Relaxed structures from a DFT study of SiH(NMe2)3 adsorbed on bare α-quartz SiO2(0001), closed by siloxane bridges

They can include metastable forms and reference structures, such as a clean host or a free molecule. Learned potentials proposed many of the starting structures, and made any amorphous part.

A slab (C6H33N3O77Si36), relaxed in r2SCAN+rVV10 with the first 56 atoms held:
155
Lattice="12.8783 0 0 -6.4392 11.153 0 0 0 29" pbc="T T F"
O 4.898 0.035 5
H 0.004 0.703 5.009
O 0.299 1.628 5
H 8.283 2.296 5.009
O 8.578 3.221 5
H 3.683 3.89 5.009
O 3.978 4.815 5
H -0.916 5.483 5.009
O -0.621 6.408 5
H 7.363 7.076 5.009
O 7.658 8.001 5
H 2.764 8.669 5.009
O 3.058 9.595 5
H -1.836 10.263 5.009
H 6.634 0.006 5.192
H 2.035 1.599 5.192
H 10.314 3.192 5.192
H 5.714 4.786 5.192
H 1.115 6.379 5.192
H -3.485 7.972 5.192
H 4.794 9.565 5.192
O 7.541 0.274 5.441
O 2.942 1.867 5.441
O -1.658 3.46 5.441
O 6.621 5.053 5.441
O 2.022 6.647 5.441
O -2.578 8.24 5.441
O 5.701 9.833 5.441
Si 4.106 0.968 6.098
Si -0.493 2.562 6.098
Si 7.786 4.155 6.098
Si 3.187 5.748 6.098
Si -1.413 7.341 6.098
Si 6.866 8.935 6.098
Si 2.267 10.528 6.098
O 9.677 0.513 6.697
O 5.077 2.107 6.697
O 0.478 3.7 6.697
O 8.757 5.293 6.697
O 4.157 6.887 6.697
O -0.442 8.48 6.697
O -5.042 10.073 6.697
O -0.869 1.538 7.291
O 7.41 3.131 7.291
O 2.81 4.724 7.291
O -1.789 6.317 7.291
O 6.49 7.911 7.291
O 1.891 9.504 7.291
O -2.709 11.097 7.291
Si 10.744 0.739 7.89
Si 6.144 2.333 7.89
Si 1.545 3.926 7.89
Si -3.054 5.519 7.89
Si 5.224 7.113 7.89
Si 0.625 8.706 7.89
Si -3.974 10.299 7.89
O -3.578 8.843 8.449
O 6.551 0.882 8.455
O 1.945 2.473 8.456
O 10.222 4.066 8.456
O 5.623 5.661 8.458
O 1.026 7.254 8.458
O 4.705 10.441 8.459
O 10.15 1.573 9.132
O 5.553 3.167 9.133
O 0.957 4.761 9.134
O -3.649 6.351 9.132
O 4.634 7.948 9.134
O 0.034 9.543 9.133
O -4.559 11.133 9.137
Si 1.865 1.482 9.719
Si 10.138 3.073 9.717
Si 5.542 4.667 9.719
Si 0.944 6.262 9.72
Si -3.661 7.853 9.712
Si 4.622 9.448 9.721
Si 0.025 11.043 9.717
O 5.149 0.007 10.661
O 7.706 0.239 10.692
O 0.551 1.584 10.667
O 3.104 1.844 10.691
O 8.827 3.178 10.669
O -1.495 3.426 10.685
O 4.231 4.772 10.67
O 6.786 5.02 10.688
O -0.366 6.368 10.671
O 2.19 6.617 10.688
O 7.907 7.962 10.663
O -2.413 8.208 10.675
O 3.311 9.553 10.672
O 5.865 9.802 10.692
Si 7.831 0.318 12.307
Si 0.508 1.431 12.291
Si 3.23 1.915 12.307
Si 8.787 3.027 12.295
Si -1.366 3.503 12.299
Si 4.191 4.621 12.295
Si 6.915 5.099 12.303
Si -0.41 6.21 12.297
Si 2.314 6.692 12.303
Si 7.87 7.808 12.288
Si -2.283 8.285 12.289
Si 3.269 9.4 12.297
Si 5.994 9.877 12.307
Si -1.333 10.998 12.285
O 8.862 1.475 12.711
O 4.262 3.07 12.714
O -0.329 4.655 12.695
O 7.949 6.256 12.699
O 3.344 7.849 12.712
O -1.251 9.443 12.683
O -5.853 11.034 12.709
O -0.843 2.083 12.847
O -1.762 6.868 12.842
O 3.759 0.496 12.852
O 6.376 0.598 12.934
O 1.775 2.193 12.937
O 7.443 3.685 12.858
O 10.06 3.786 12.932
O 2.844 5.277 12.855
O 5.462 5.38 12.934
O 0.86 6.972 12.933
O 6.525 8.461 12.856
O -3.735 8.57 12.922
O 1.922 10.056 12.86
O 4.54 10.156 12.939
H 1.15 4.595 14.901
H -2.818 5.665 14.951
H 0.07 8.57 14.975
H -0.802 3.218 15.258
H -3.936 6.999 15.276
H -1.651 8.311 15.321
C -3.507 6.073 15.688
H 1.284 6.166 15.703
C 0.935 5.14 15.826
H 8.542 5.363 15.819
C -0.703 8.641 15.754
H -0.81 9.701 16.021
N -0.494 5.123 16.098
C -1.001 3.763 16.188
H -2.077 3.767 16.36
H 1.525 4.669 16.629
N -2.83 6.317 16.942
N -0.394 7.844 16.921
H -0.526 3.192 17.002
H 1.697 8.215 16.976
Si -1.136 6.319 17.172
H -4.068 7.901 17.613
C 0.8 8.273 17.613
C -3.687 6.922 17.939
H 0.705 9.313 17.948
H 8.325 6.282 18.149
H 0.972 7.649 18.492
H -0.866 6.014 18.607
H -3.143 7.068 18.874

A slab (C6H33N3O77Si36), relaxed in r2SCAN+rVV10 with the first 56 atoms held:
155
Lattice="12.8783 0 0 -6.4392 11.153 0 0 0 29" pbc="T T F"
O 4.898 0.035 5
H 0.004 0.703 5.009
O 0.299 1.628 5
H 8.283 2.296 5.009
O 8.578 3.221 5
H 3.683 3.89 5.009
O 3.978 4.815 5
H -0.916 5.483 5.009
O -0.621 6.408 5
H 7.363 7.076 5.009
O 7.658 8.001 5
H 2.764 8.669 5.009
O 3.058 9.595 5
H -1.836 10.263 5.009
H 6.634 0.006 5.192
H 2.035 1.599 5.192
H 10.314 3.192 5.192
H 5.714 4.786 5.192
H 1.115 6.379 5.192
H -3.485 7.972 5.192
H 4.794 9.565 5.192
O 7.541 0.274 5.441
O 2.942 1.867 5.441
O -1.658 3.46 5.441
O 6.621 5.053 5.441
O 2.022 6.647 5.441
O -2.578 8.24 5.441
O 5.701 9.833 5.441
Si 4.106 0.968 6.098
Si -0.493 2.562 6.098
Si 7.786 4.155 6.098
Si 3.187 5.748 6.098
Si -1.413 7.341 6.098
Si 6.866 8.935 6.098
Si 2.267 10.528 6.098
O 9.677 0.513 6.697
O 5.077 2.107 6.697
O 0.478 3.7 6.697
O 8.757 5.293 6.697
O 4.157 6.887 6.697
O -0.442 8.48 6.697
O -5.042 10.073 6.697
O -0.869 1.538 7.291
O 7.41 3.131 7.291
O 2.81 4.724 7.291
O -1.789 6.317 7.291
O 6.49 7.911 7.291
O 1.891 9.504 7.291
O -2.709 11.097 7.291
Si 10.744 0.739 7.89
Si 6.144 2.333 7.89
Si 1.545 3.926 7.89
Si -3.054 5.519 7.89
Si 5.224 7.113 7.89
Si 0.625 8.706 7.89
Si -3.974 10.299 7.89
O 6.545 0.881 8.459
O 1.944 2.473 8.453
O 10.221 4.066 8.457
O 5.628 5.661 8.456
O 1.027 7.254 8.456
O -3.573 8.846 8.456
O 4.704 10.438 8.454
O 10.153 1.573 9.134
O 5.553 3.169 9.133
O 0.955 4.761 9.134
O -3.643 6.354 9.134
O 4.631 7.946 9.133
O 0.038 9.542 9.135
O -4.568 11.133 9.132
Si 1.862 1.48 9.715
Si 10.14 3.074 9.719
Si 5.543 4.669 9.717
Si 0.943 6.262 9.717
Si -3.656 7.855 9.718
Si 4.62 9.446 9.716
Si 0.026 11.042 9.72
O 7.708 0.245 10.692
O 0.551 1.589 10.665
O 3.111 1.832 10.679
O 8.83 3.177 10.672
O -1.495 3.431 10.687
O 4.23 4.781 10.665
O 6.787 5.02 10.69
O -0.37 6.372 10.665
O 2.186 6.614 10.69
O 7.91 7.959 10.667
O -2.412 8.212 10.688
O 3.307 9.55 10.664
O 5.866 9.8 10.683
O -1.286 11.145 10.671
Si 7.834 0.318 12.307
Si 0.511 1.436 12.291
Si 3.238 1.912 12.293
Si 8.789 3.026 12.297
Si -1.365 3.505 12.302
Si 4.189 4.622 12.289
Si 6.913 5.098 12.305
Si -0.412 6.216 12.29
Si 2.313 6.689 12.305
Si 7.867 7.807 12.292
Si -2.286 8.286 12.303
Si 3.267 9.397 12.289
Si 5.993 9.879 12.297
Si -1.329 10.993 12.296
O 8.865 1.475 12.713
O 4.272 3.068 12.693
O -0.334 4.664 12.699
O 7.943 6.256 12.707
O 3.345 7.846 12.706
O -1.255 9.441 12.711
O -5.852 11.035 12.698
O 3.762 0.497 12.851
O 6.38 0.597 12.938
O -0.836 2.09 12.851
O 1.785 2.198 12.919
O 7.443 3.683 12.858
O 10.061 3.783 12.937
O 2.841 5.272 12.855
O 5.459 5.379 12.933
O -1.759 6.869 12.853
O 0.859 6.97 12.935
O 6.521 8.464 12.853
O -3.741 8.566 12.931
O 1.922 10.054 12.855
O 4.538 10.159 12.924
H 0.846 3.716 14.912
H -4.312 11.132 15.015
H 11.06 0.889 15.146
H 3.085 2.872 15.241
H -4.804 9.461 15.34
H 5.834 10.767 15.345
C -4.234 10.317 15.733
H -0.505 3.023 15.826
H -3.18 10.004 15.781
C 11.467 0.149 15.852
C 0.543 3.321 15.887
H 4.23 10.577 16.064
N 1.37 2.182 16.241
C 2.782 2.514 16.232
H 3.381 1.636 16.478
H 0.623 4.145 16.614
H 3.029 3.309 16.952
N -4.713 10.734 17.031
N 11.962 0.75 17.07
Si 0.767 0.97 17.311
H 10.478 2.254 17.28
H 7.584 8.816 17.727
C 10.943 1.427 17.839
C -4.669 9.673 18.016
H 10.142 0.733 18.122
H -3.643 9.305 18.146
H 0.89 1.307 18.759
H 11.371 1.839 18.754
H -5.021 10.035 18.983

A slab (C6H33N3O77Si36), relaxed in r2SCAN+rVV10 with the first 56 atoms held:
155
Lattice="12.8783 0 0 -6.4392 11.153 0 0 0 29" pbc="T T F"
O 4.898 0.035 5
H 0.004 0.703 5.009
O 0.299 1.628 5
H 8.283 2.296 5.009
O 8.578 3.221 5
H 3.683 3.89 5.009
O 3.978 4.815 5
H -0.916 5.483 5.009
O -0.621 6.408 5
H 7.363 7.076 5.009
O 7.658 8.001 5
H 2.764 8.669 5.009
O 3.058 9.595 5
H -1.836 10.263 5.009
H 6.634 0.006 5.192
H 2.035 1.599 5.192
H 10.314 3.192 5.192
H 5.714 4.786 5.192
H 1.115 6.379 5.192
H -3.485 7.972 5.192
H 4.794 9.565 5.192
O 7.541 0.274 5.441
O 2.942 1.867 5.441
O -1.658 3.46 5.441
O 6.621 5.053 5.441
O 2.022 6.647 5.441
O -2.578 8.24 5.441
O 5.701 9.833 5.441
Si 4.106 0.968 6.098
Si -0.493 2.562 6.098
Si 7.786 4.155 6.098
Si 3.187 5.748 6.098
Si -1.413 7.341 6.098
Si 6.866 8.935 6.098
Si 2.267 10.528 6.098
O 9.677 0.513 6.697
O 5.077 2.107 6.697
O 0.478 3.7 6.697
O 8.757 5.293 6.697
O 4.157 6.887 6.697
O -0.442 8.48 6.697
O -5.042 10.073 6.697
O -0.869 1.538 7.291
O 7.41 3.131 7.291
O 2.81 4.724 7.291
O -1.789 6.317 7.291
O 6.49 7.911 7.291
O 1.891 9.504 7.291
O -2.709 11.097 7.291
Si 10.744 0.739 7.89
Si 6.144 2.333 7.89
Si 1.545 3.926 7.89
Si -3.054 5.519 7.89
Si 5.224 7.113 7.89
Si 0.625 8.706 7.89
Si -3.974 10.299 7.89
O 6.551 0.883 8.456
O 1.947 2.474 8.457
O 10.225 4.068 8.461
O 5.621 5.66 8.458
O 1.025 7.255 8.461
O -3.571 8.847 8.453
O 4.7 10.439 8.457
O 10.155 1.575 9.134
O 5.549 3.166 9.132
O 0.956 4.762 9.134
O -3.651 6.353 9.13
O 4.63 7.947 9.133
O 0.035 9.543 9.133
O -4.563 11.134 9.135
Si 1.864 1.482 9.719
Si 10.143 3.075 9.722
Si 5.538 4.666 9.718
Si 0.944 6.261 9.722
Si -3.658 7.853 9.713
Si 4.617 9.446 9.719
Si 0.026 11.044 9.718
O 5.15 0.006 10.663
O 7.707 0.24 10.692
O 0.551 1.594 10.666
O 3.106 1.836 10.692
O 8.831 3.179 10.673
O -1.494 3.431 10.694
O 4.228 4.771 10.671
O 6.784 5.016 10.685
O -0.367 6.362 10.673
O 2.187 6.616 10.694
O 7.908 7.967 10.66
O -2.411 8.198 10.682
O 3.307 9.55 10.672
O 5.861 9.801 10.687
Si 7.832 0.318 12.308
Si 0.509 1.434 12.291
Si 3.233 1.909 12.308
Si 8.788 3.027 12.298
Si -1.367 3.504 12.309
Si 4.188 4.618 12.296
Si 6.913 5.098 12.299
Si -0.411 6.21 12.298
Si 2.313 6.691 12.31
Si 7.87 7.81 12.285
Si -2.283 8.281 12.297
Si 3.268 9.399 12.298
Si 5.991 9.877 12.301
Si -1.33 10.994 12.286
O 8.862 1.475 12.712
O 4.264 3.066 12.711
O -0.335 4.659 12.715
O 7.948 6.256 12.689
O 3.344 7.848 12.714
O -1.245 9.438 12.681
O -5.852 11.033 12.692
O 6.521 8.46 12.849
O 3.762 0.49 12.856
O 6.377 0.597 12.935
O -0.838 2.086 12.857
O 1.779 2.188 12.938
O 7.443 3.686 12.859
O 10.059 3.784 12.941
O 2.843 5.274 12.859
O 5.46 5.379 12.932
O -1.759 6.866 12.855
O 0.859 6.969 12.941
O -3.737 8.57 12.922
O 1.922 10.056 12.861
O 4.54 10.157 12.936
H 9.083 5.926 15.001
H -5.095 9.589 15.011
H 6.736 6.81 15.212
H -2.5 9.623 15.223
H 1.782 0.121 15.335
H -1.214 8.404 15.315
C -5.245 10.418 15.702
H 6.574 10.711 15.668
C -1.689 9.243 15.849
H -0.934 10.036 15.94
C 9.246 6.258 16.033
H -2.578 6.515 16.139
C 6.998 7.107 16.235
N 8.414 7.405 16.345
H 6.405 7.985 16.493
H 9.035 5.402 16.692
H 6.698 6.284 16.9
N -4.856 10.026 17.038
N -2.198 8.849 17.142
Si -3.887 8.655 17.382
H -0.673 7.46 17.635
H 2.11 0.808 17.73
C -1.181 8.35 18.038
C -4.967 11.106 17.996
H 0.438 0.316 18.054
H -0.411 9.111 18.22
H -4.019 8.404 18.844
H -1.623 8.08 18.998
H -4.674 10.764 18.99

A slab (C6H33N3O77Si36), relaxed in r2SCAN+rVV10 with the first 56 atoms held:
155
Lattice="12.8783 0 0 -6.4392 11.153 0 0 0 29" pbc="T T F"
O 4.898 0.035 5
H 0.004 0.703 5.009
O 0.299 1.628 5
H 8.283 2.296 5.009
O 8.578 3.221 5
H 3.683 3.89 5.009
O 3.978 4.815 5
H -0.916 5.483 5.009
O -0.621 6.408 5
H 7.363 7.076 5.009
O 7.658 8.001 5
H 2.764 8.669 5.009
O 3.058 9.595 5
H -1.836 10.263 5.009
H 6.634 0.006 5.192
H 2.035 1.599 5.192
H 10.314 3.192 5.192
H 5.714 4.786 5.192
H 1.115 6.379 5.192
H -3.485 7.972 5.192
H 4.794 9.565 5.192
O 7.541 0.274 5.441
O 2.942 1.867 5.441
O -1.658 3.46 5.441
O 6.621 5.053 5.441
O 2.022 6.647 5.441
O -2.578 8.24 5.441
O 5.701 9.833 5.441
Si 4.106 0.968 6.098
Si -0.493 2.562 6.098
Si 7.786 4.155 6.098
Si 3.187 5.748 6.098
Si -1.413 7.341 6.098
Si 6.866 8.935 6.098
Si 2.267 10.528 6.098
O 9.677 0.513 6.697
O 5.077 2.107 6.697
O 0.478 3.7 6.697
O 8.757 5.293 6.697
O 4.157 6.887 6.697
O -0.442 8.48 6.697
O -5.042 10.073 6.697
O -0.869 1.538 7.291
O 7.41 3.131 7.291
O 2.81 4.724 7.291
O -1.789 6.317 7.291
O 6.49 7.911 7.291
O 1.891 9.504 7.291
O -2.709 11.097 7.291
Si 10.744 0.739 7.89
Si 6.144 2.333 7.89
Si 1.545 3.926 7.89
Si -3.054 5.519 7.89
Si 5.224 7.113 7.89
Si 0.625 8.706 7.89
Si -3.974 10.299 7.89
O 6.548 0.883 8.46
O 1.948 2.474 8.457
O 10.223 4.068 8.461
O 5.621 5.66 8.456
O 1.023 7.254 8.459
O -3.567 8.848 8.454
O 4.704 10.439 8.455
O 10.156 1.574 9.135
O 5.543 3.165 9.129
O 0.951 4.76 9.133
O -3.646 6.356 9.132
O 4.633 7.947 9.134
O 0.037 9.543 9.134
O -4.562 11.135 9.135
Si 1.866 1.482 9.719
Si 10.144 3.074 9.722
Si 5.536 4.664 9.715
Si 0.94 6.259 9.719
Si -3.654 7.857 9.716
Si 4.622 9.448 9.717
Si 0.026 11.042 9.72
O 7.707 0.243 10.693
O 0.554 1.591 10.668
O 3.109 1.837 10.691
O 8.834 3.176 10.675
O -1.491 3.429 10.693
O 4.227 4.774 10.669
O 6.785 5.005 10.681
O -0.37 6.364 10.672
O 2.186 6.609 10.689
O 7.911 7.978 10.661
O -2.408 8.204 10.688
O 3.309 9.557 10.667
O 5.864 9.804 10.687
O -1.287 11.147 10.67
Si 7.834 0.317 12.308
Si 0.512 1.431 12.292
Si 3.236 1.914 12.305
Si 8.791 3.025 12.3
Si -1.363 3.503 12.308
Si 4.194 4.623 12.294
Si 6.921 5.096 12.294
Si -0.41 6.212 12.297
Si 2.315 6.69 12.303
Si 7.871 7.806 12.286
Si -2.285 8.282 12.303
Si 3.271 9.401 12.291
Si 5.995 9.874 12.303
Si -1.329 10.992 12.294
O 8.865 1.473 12.715
O 4.267 3.071 12.71
O -0.332 4.66 12.712
O 7.969 6.247 12.66
O 3.348 7.848 12.698
O -1.254 9.44 12.708
O -5.851 11.032 12.699
O 6.52 8.454 12.846
O 3.765 0.498 12.857
O 6.38 0.595 12.939
O -0.834 2.086 12.857
O 1.782 2.188 12.938
O 7.444 3.683 12.859
O 10.062 3.781 12.941
O 2.85 5.279 12.862
O 5.469 5.383 12.928
O -1.755 6.869 12.86
O 0.863 6.97 12.936
O -3.739 8.567 12.929
O 1.925 10.054 12.859
O 4.542 10.157 12.934
H -4.116 10.464 14.839
H 4.86 7.285 15.032
H 7.152 6.795 15.138
H 4.02 8.786 15.446
H -2.413 8.847 15.469
H -5.707 10.401 15.615
C -4.639 10.262 15.782
C 4.609 7.954 15.856
Si 7.334 7.67 16.326
N -4.372 8.919 16.256
C -2.953 8.67 16.41
H 7.288 4.876 16.475
N 5.812 8.448 16.489
H -4.304 11.01 16.514
H 3.959 7.411 16.56
H -2.777 7.639 16.717
H -2.513 9.336 17.165
H 5.009 10.267 17.191
C 7.603 5.163 17.48
N 7.89 6.58 17.532
C 5.545 9.383 17.562
H 8.494 4.575 17.736
H 6.479 9.724 18.012
H 6.806 4.874 18.181
H 4.929 8.934 18.355
C 8.333 7.018 18.838
H -4.341 8.09 18.829
H -3.623 6.501 19.135
H 7.582 6.82 19.616
